Relaxed structures from a DFT study of Cr(CO)6 adsorbed on bare Co(0001)

They can include metastable forms and reference structures, such as a clean host or a free molecule. Learned potentials proposed many of the starting structures, and made any amorphous part.

A slab (6 C, 64 Co, 1 Cr and 6 O atoms, net moment 114.6 μB), relaxed in r2SCAN+rVV10 with the first 32 atoms held:
77
Lattice="9.8533 0 0 -4.9267 8.5332 0 0 0 27" pbc="T T F"
Co 0 1.422 5
Co 2.463 1.422 5
Co 4.927 1.422 5
Co 7.39 1.422 5
Co -1.232 3.555 5
Co 1.232 3.555 5
Co 3.695 3.555 5
Co 6.158 3.555 5
Co -2.463 5.689 5
Co 0 5.689 5
Co 2.463 5.689 5
Co 4.927 5.689 5
Co -3.695 7.822 5
Co -1.232 7.822 5
Co 1.232 7.822 5
Co 3.695 7.822 5
Co 1.232 0.711 7.001
Co 3.695 0.711 7.001
Co 6.158 0.711 7.001
Co 8.622 0.711 7.001
Co 0 2.844 7.001
Co 2.463 2.844 7.001
Co 4.927 2.844 7.001
Co 7.39 2.844 7.001
Co -1.232 4.978 7.001
Co 1.232 4.978 7.001
Co 3.695 4.978 7.001
Co 6.158 4.978 7.001
Co -2.463 7.111 7.001
Co 0 7.111 7.001
Co 2.463 7.111 7.001
Co 4.927 7.111 7.001
Co 2.436 1.435 9.031
Co 7.35 1.431 9.038
Co -1.265 3.563 9.049
Co 1.18 3.567 9.047
Co 3.663 3.576 9.037
Co -0.035 5.723 9.042
Co 2.434 5.703 9.036
Co 4.875 1.425 9.069
Co -0.028 1.452 9.063
Co 6.117 3.583 9.052
Co -2.509 5.718 9.069
Co 4.899 5.726 9.101
Co -3.715 7.835 9.097
Co -1.27 7.84 9.127
Co 1.193 7.832 9.057
Co 3.683 7.833 9.053
Co 7.34 2.847 10.946
Co 2.451 2.871 10.93
Co -1.239 4.978 10.925
Co 1.228 4.993 10.94
Co 6.128 0.732 10.96
Co 8.574 0.702 10.955
Co 1.206 0.774 10.986
Co 4.876 2.822 10.965
Co -0.047 2.899 11.049
Co 6.128 4.944 11.028
Co 3.648 4.991 10.973
Co 0.033 7.099 11.034
Co 2.479 7.125 10.951
Co 3.618 0.712 11.146
Co 4.928 7.152 11.146
Co -2.473 7.065 11.173
C 6.043 6.381 12.528
C -1.234 7.859 12.53
C 0.696 1.414 12.662
O 0.087 2.363 13.106
O 5.962 5.304 13.113
O -0.248 7.389 13.093
Cr -3.204 8.326 13.281
C 2.556 1.147 14.261
C -4.759 8.245 14.312
C -2.545 7.229 14.66
O 3.059 1.977 14.866
O 4.152 8.199 14.958
O -2.165 6.599 15.529

A slab (6 C, 64 Co, 1 Cr and 6 O atoms, net moment 114.6 μB), relaxed in r2SCAN+rVV10 with the first 32 atoms held:
77
Lattice="9.8533 0 0 -4.9267 8.5332 0 0 0 27" pbc="T T F"
Co 0 1.422 5
Co 2.463 1.422 5
Co 4.927 1.422 5
Co 7.39 1.422 5
Co -1.232 3.555 5
Co 1.232 3.555 5
Co 3.695 3.555 5
Co 6.158 3.555 5
Co -2.463 5.689 5
Co 0 5.689 5
Co 2.463 5.689 5
Co 4.927 5.689 5
Co -3.695 7.822 5
Co -1.232 7.822 5
Co 1.232 7.822 5
Co 3.695 7.822 5
Co 1.232 0.711 7.001
Co 3.695 0.711 7.001
Co 6.158 0.711 7.001
Co 8.622 0.711 7.001
Co 0 2.844 7.001
Co 2.463 2.844 7.001
Co 4.927 2.844 7.001
Co 7.39 2.844 7.001
Co -1.232 4.978 7.001
Co 1.232 4.978 7.001
Co 3.695 4.978 7.001
Co 6.158 4.978 7.001
Co -2.463 7.111 7.001
Co 0 7.111 7.001
Co 2.463 7.111 7.001
Co 4.927 7.111 7.001
Co 2.437 1.441 9.04
Co 7.345 1.444 9.032
Co -0.042 1.457 9.043
Co 3.662 3.585 9.029
Co -2.494 5.703 9.03
Co -0.05 5.715 9.041
Co 2.429 5.698 9.04
Co -3.741 7.835 9.042
Co 1.205 7.852 9.039
Co 4.882 1.456 9.114
Co -1.277 3.565 9.117
Co 1.175 3.564 9.06
Co 6.121 3.576 9.083
Co 4.905 5.712 9.114
Co 3.678 7.836 9.059
Co -1.273 7.868 9.059
Co 8.593 0.738 10.936
Co 2.438 2.856 10.934
Co 1.213 4.998 10.932
Co -2.504 7.125 10.934
Co -0.033 7.119 10.931
Co 2.425 7.136 10.932
Co 1.201 0.73 10.953
Co 6.136 0.688 11.024
Co -1.226 5.021 11.024
Co 3.628 5.011 11.019
Co 3.633 0.697 11.093
Co 0.012 2.85 11.094
Co 7.335 2.798 11.06
Co 4.848 2.916 11.053
Co 6.198 5.008 11.056
Co 4.883 7.173 11.092
C 5.22 1.911 12.533
C -1.833 3.613 12.548
C 5.148 5.217 12.536
O 4.871 0.768 12.877
O -0.675 3.885 12.897
O 4.342 6.084 12.902
Cr 6.12 3.575 13.309
C 6.816 2.248 14.437
C 4.599 3.638 14.408
C 6.919 4.863 14.418
O 7.234 1.433 15.118
O 3.671 3.686 15.071
O -2.436 5.646 15.083

A slab (6 C, 64 Co, 1 Cr and 6 O atoms, net moment 114.5 μB), relaxed in r2SCAN+rVV10 with the first 32 atoms held:
77
Lattice="9.8533 0 0 -4.9267 8.5332 0 0 0 27" pbc="T T F"
Co 0 1.422 5
Co 2.463 1.422 5
Co 4.927 1.422 5
Co 7.39 1.422 5
Co -1.232 3.555 5
Co 1.232 3.555 5
Co 3.695 3.555 5
Co 6.158 3.555 5
Co -2.463 5.689 5
Co 0 5.689 5
Co 2.463 5.689 5
Co 4.927 5.689 5
Co -3.695 7.822 5
Co -1.232 7.822 5
Co 1.232 7.822 5
Co 3.695 7.822 5
Co 1.232 0.711 7.001
Co 3.695 0.711 7.001
Co 6.158 0.711 7.001
Co 8.622 0.711 7.001
Co 0 2.844 7.001
Co 2.463 2.844 7.001
Co 4.927 2.844 7.001
Co 7.39 2.844 7.001
Co -1.232 4.978 7.001
Co 1.232 4.978 7.001
Co 3.695 4.978 7.001
Co 6.158 4.978 7.001
Co -2.463 7.111 7.001
Co 0 7.111 7.001
Co 2.463 7.111 7.001
Co 4.927 7.111 7.001
Co 2.442 1.436 9.037
Co 7.341 1.449 9.045
Co -0.039 1.451 9.045
Co 1.186 3.573 9.04
Co 3.662 3.582 9.033
Co -0.019 5.712 9.012
Co 2.44 5.709 9.042
Co 3.667 7.833 9.045
Co 4.882 1.443 9.052
Co -1.261 3.572 9.074
Co 6.144 3.599 9.072
Co -2.506 5.726 9.088
Co 4.913 5.702 9.104
Co -3.728 7.83 9.063
Co -1.267 7.834 9.124
Co 1.178 7.831 9.061
Co 6.123 0.708 10.947
Co 8.576 0.7 10.928
Co 1.206 0.756 10.921
Co 2.436 2.881 10.943
Co 4.937 2.896 10.947
Co -1.198 5.025 10.939
Co 1.223 4.989 10.941
Co 3.673 0.794 11.03
Co 7.357 2.815 11.039
Co 3.664 4.959 10.975
Co 2.393 7.116 10.959
Co 4.854 7.141 11.021
Co 0 2.816 11.057
Co -0.06 7.084 11.147
Co 6.165 5.01 11.178
Co -2.545 7.19 11.169
C -1.435 4.113 12.508
C -1.219 7.829 12.521
C 6.031 6.416 12.553
O -1.202 2.932 12.83
O 3.803 0.387 13.081
O 5.061 6.899 13.126
Cr -1.885 5.895 13.268
C -0.238 5.708 14.15
C 7.048 4.691 14.345
O 0.755 5.573 14.7
C -2.354 7.055 14.678
O 6.48 3.95 15.005
O -2.645 7.71 15.562

A slab (6 C, 64 Co, 1 Cr and 6 O atoms, net moment 114.2 μB), relaxed in r2SCAN+rVV10 with the first 32 atoms held:
77
Lattice="9.8533 0 0 -4.9267 8.5332 0 0 0 27" pbc="T T F"
Co 0 1.422 5
Co 2.463 1.422 5
Co 4.927 1.422 5
Co 7.39 1.422 5
Co -1.232 3.555 5
Co 1.232 3.555 5
Co 3.695 3.555 5
Co 6.158 3.555 5
Co -2.463 5.689 5
Co 0 5.689 5
Co 2.463 5.689 5
Co 4.927 5.689 5
Co -3.695 7.822 5
Co -1.232 7.822 5
Co 1.232 7.822 5
Co 3.695 7.822 5
Co 1.232 0.711 7.001
Co 3.695 0.711 7.001
Co 6.158 0.711 7.001
Co 8.622 0.711 7.001
Co 0 2.844 7.001
Co 2.463 2.844 7.001
Co 4.927 2.844 7.001
Co 7.39 2.844 7.001
Co -1.232 4.978 7.001
Co 1.232 4.978 7.001
Co 3.695 4.978 7.001
Co 6.158 4.978 7.001
Co -2.463 7.111 7.001
Co 0 7.111 7.001
Co 2.463 7.111 7.001
Co 4.927 7.111 7.001
Co 1.185 3.571 9.032
Co 6.128 3.568 9.036
Co -0.04 5.711 9.037
Co 2.442 5.702 9.044
Co 4.888 5.699 9.048
Co 1.186 7.84 9.036
Co 3.656 7.856 9.039
Co -0.033 1.44 9.122
Co 2.411 1.44 9.098
Co 4.867 1.434 9.054
Co 7.357 1.433 9.055
Co -1.251 3.559 9.066
Co 3.653 3.588 9.06
Co -2.494 5.72 9.052
Co -3.719 7.853 9.068
Co -1.277 7.863 9.101
Co 6.085 0.73 10.95
Co 1.185 5.01 10.932
Co 6.15 4.982 10.945
Co 2.41 7.13 10.938
Co 4.877 7.116 10.923
Co 8.531 0.703 11.031
Co 4.917 2.839 10.954
Co 2.431 2.915 10.984
Co 7.363 2.868 10.956
Co -1.237 4.959 10.961
Co 3.684 5.037 11.046
Co -2.486 7.079 11.028
Co -0.01 7.128 10.97
Co 3.634 0.755 11.147
Co 0.019 2.846 11.136
Co 1.186 0.662 11.182
C -0.042 1.456 12.523
C -2.414 8.512 12.53
C 2.949 3.554 12.659
O 8.822 0.995 13.088
O 3.559 4.506 13.097
O -2.327 7.445 13.127
Cr 1.925 1.939 13.277
C 3.483 1.85 14.299
C 1.096 3.294 14.258
C 1.267 0.851 14.665
O 4.431 1.8 14.938
O 0.596 4.125 14.864
O 0.89 0.23 15.542

A slab (6 C, 64 Co, 1 Cr and 6 O atoms, net moment 101.7 μB), relaxed in rev-vdW-DF2 with the first 32 atoms held:
77
Lattice="9.8918 0 0 -4.9459 8.5665 0 0 0 27.1053" pbc="T T F"
Co 0 1.428 5.019
Co 2.473 1.428 5.019
Co 4.946 1.428 5.019
Co 7.419 1.428 5.019
Co -1.237 3.569 5.019
Co 1.237 3.569 5.019
Co 3.709 3.569 5.019
Co 6.182 3.569 5.019
Co -2.473 5.711 5.019
Co 0 5.711 5.019
Co 2.473 5.711 5.019
Co 4.946 5.711 5.019
Co -3.709 7.853 5.019
Co -1.237 7.853 5.019
Co 1.237 7.853 5.019
Co 3.709 7.853 5.019
Co 1.237 0.714 7.028
Co 3.709 0.714 7.028
Co 6.182 0.714 7.028
Co 8.656 0.714 7.028
Co 0 2.855 7.028
Co 2.473 2.855 7.028
Co 4.946 2.855 7.028
Co 7.419 2.855 7.028
Co -1.237 4.997 7.028
Co 1.237 4.997 7.028
Co 3.709 4.997 7.028
Co 6.182 4.997 7.028
Co -2.473 7.139 7.028
Co 0 7.139 7.028
Co 2.473 7.139 7.028
Co 4.946 7.139 7.028
Co 1.243 3.551 9.046
Co 0.011 1.417 9.09
Co 2.472 1.423 9.077
Co 4.94 1.411 9.058
Co 7.428 1.417 9.063
Co -1.212 3.549 9.079
Co 3.72 3.574 9.052
Co 6.198 3.56 9.051
Co -2.46 5.711 9.053
Co 0.007 5.708 9.05
Co 2.492 5.701 9.057
Co 4.947 5.701 9.054
Co 1.242 7.845 9.05
Co -3.691 7.853 9.071
Co -1.236 7.86 9.09
Co 3.717 7.858 9.053
Co 6.147 0.706 10.985
Co 8.602 0.689 11.039
Co 4.968 2.834 10.974
Co 2.491 2.914 11.009
Co 7.411 2.856 10.991
Co -1.213 4.964 10.987
Co 1.215 5.007 10.968
Co 3.738 5.036 11.047
Co 6.203 4.978 10.973
Co -2.463 7.075 11.034
Co 0.022 7.138 10.991
Co 2.455 7.137 10.972
Co 4.934 7.123 10.96
Co 3.687 0.741 11.131
Co 0.031 2.855 11.126
Co 1.232 0.668 11.159
C 0.003 1.462 12.475
C -2.37 8.551 12.511
C 2.979 3.548 12.673
O 8.899 0.995 13.059
O 3.575 4.52 13.111
O -2.292 7.44 13.065
Cr 1.986 1.898 13.278
C 3.547 1.802 14.303
C 1.146 3.228 14.299
C 1.316 0.786 14.65
O 4.501 1.74 14.947
O 0.641 4.036 14.947
O 0.935 0.143 15.52

A slab (6 C, 64 Co, 1 Cr and 6 O atoms, net moment 104.1 μB), relaxed in vdW-DF2 with the first 32 atoms held:
77
Lattice="10.2031 0 0 -5.1016 8.8362 0 0 0 27.9585" pbc="T T F"
Co 0 1.472 5.178
Co 2.55 1.472 5.178
Co 5.102 1.472 5.178
Co 7.652 1.472 5.178
Co -1.276 3.681 5.178
Co 1.276 3.681 5.178
Co 3.826 3.681 5.178
Co 6.377 3.681 5.178
Co -2.55 5.891 5.178
Co 0 5.891 5.178
Co 2.55 5.891 5.178
Co 5.102 5.891 5.178
Co -3.826 8.1 5.178
Co -1.276 8.1 5.178
Co 1.276 8.1 5.178
Co 3.826 8.1 5.178
Co 1.276 0.736 7.249
Co 3.826 0.736 7.249
Co 6.377 0.736 7.249
Co 8.928 0.736 7.249
Co 0 2.945 7.249
Co 2.55 2.945 7.249
Co 5.102 2.945 7.249
Co 7.652 2.945 7.249
Co -1.276 5.155 7.249
Co 1.276 5.155 7.249
Co 3.826 5.155 7.249
Co 6.377 5.155 7.249
Co -2.55 7.363 7.249
Co 0 7.363 7.249
Co 2.55 7.363 7.249
Co 5.102 7.363 7.249
Co 7.668 1.47 9.346
Co -1.273 3.678 9.336
Co 6.377 3.676 9.349
Co -2.548 5.89 9.338
Co 0.005 5.886 9.326
Co 5.109 5.883 9.34
Co -3.829 8.105 9.338
Co 1.304 8.089 9.344
Co 0.018 1.48 9.405
Co 2.571 1.458 9.401
Co 5.1 1.461 9.357
Co 1.29 3.664 9.354
Co 3.828 3.675 9.351
Co 2.566 5.905 9.352
Co -1.269 8.116 9.35
Co 3.818 8.099 9.362
Co 6.412 0.744 11.32
Co 7.646 2.94 11.329
Co 5.102 2.953 11.343
Co 1.296 5.148 11.302
Co 3.837 5.125 11.335
Co -1.285 5.174 11.316
Co 6.375 5.151 11.336
Co 0.004 7.347 11.304
Co -2.551 7.359 11.311
Co 5.105 7.351 11.312
Co 1.279 0.714 11.429
Co 8.934 0.743 11.393
Co 2.528 2.928 11.392
Co -0.019 3.007 11.413
Co 3.87 0.728 11.513
Co 2.558 7.35 11.511
C 4.205 0.612 13.267
C 2.5 7.188 13.288
Cr 0.348 1.847 13.558
C -0.264 3.68 13.748
C 0.928 0.036 13.962
O -0.62 4.717 14.154
O 4.415 0.53 14.402
O 2.463 7.072 14.439
O -3.867 7.847 14.415
C 9.057 1.44 14.673
C 1.604 2.375 14.906
O 8.128 1.217 15.324
O 2.377 2.724 15.689

The free adsorbate (6 C, 1 Cr and 6 O atoms), relaxed in rev-vdW-DF2:
13
pbc="F F F"
Cr 0 0 0
C 1.675 0.554 -0.703
O 2.69 0.888 -1.129
C -0.837 0.43 -1.65
O -1.344 0.691 -2.649
C -1.675 -0.554 0.704
O -2.691 -0.887 1.13
C -0.328 1.764 0.623
O -0.529 2.833 0.999
C 0.326 -1.765 -0.622
O 0.526 -2.834 -0.998
C 0.838 -0.43 1.649
O 1.348 -0.692 2.647

The free adsorbate (6 C, 1 Cr and 6 O atoms), relaxed in vdW-DF2:
13
pbc="F F F"
Cr 0 0 0
C 1.724 0.571 -0.723
O 2.74 0.906 -1.147
C -0.862 0.442 -1.698
O -1.371 0.703 -2.696
C -1.724 -0.57 0.723
O -2.74 -0.904 1.147
C -0.336 1.816 0.64
O -0.537 2.885 1.016
C 0.335 -1.816 -0.64
O 0.535 -2.886 -1.015
C 0.863 -0.442 1.697
O 1.374 -0.704 2.694
